Relaxed surfaces of Y2O2CN2 (P-3m1)

Miller indices refer to the conventional cell with roughly a = 3.7 Å, c = 8.2 Å. A slab's termination, or an adsorbate's site, needn't be the most stable one. Unless it was free, the lattice is the bulk crystal's, which may come from another functional.

A (10-11) slab (4 C, 8 N, 8 O and 8 Y atoms), relaxed in r2SCAN:
28
Lattice="3.7077 0 0 1.8539 8.7878 0 0 0 25.8807" pbc="T T F"
O 1.854 6.797 7.707
N 1.854 1.585 8.254
Y 3.708 5.808 8.414
C 1.854 2.793 8.471
N 1.854 4.003 8.717
Y 1.854 8.762 8.683
O 3.708 7.804 9.429
O 3.708 5.39 10.6
N 3.708 0.337 11.18
Y 1.854 4.402 11.331
C 3.708 1.53 11.459
Y 3.708 7.439 11.602
N 3.708 2.72 11.742
O 1.854 6.457 12.325
O 1.854 4.079 13.556
N 3.708 7.816 14.139
Y 3.708 3.097 14.279
C 1.854 0.219 14.422
Y 1.854 6.135 14.55
N 1.854 1.412 14.7
O 3.708 5.146 15.28
O 3.708 2.732 16.452
Y 1.854 1.774 17.197
N 1.854 6.534 17.164
C 1.854 7.743 17.41
Y 3.708 4.728 17.466
N 3.708 0.163 17.627
O 1.854 3.739 18.173
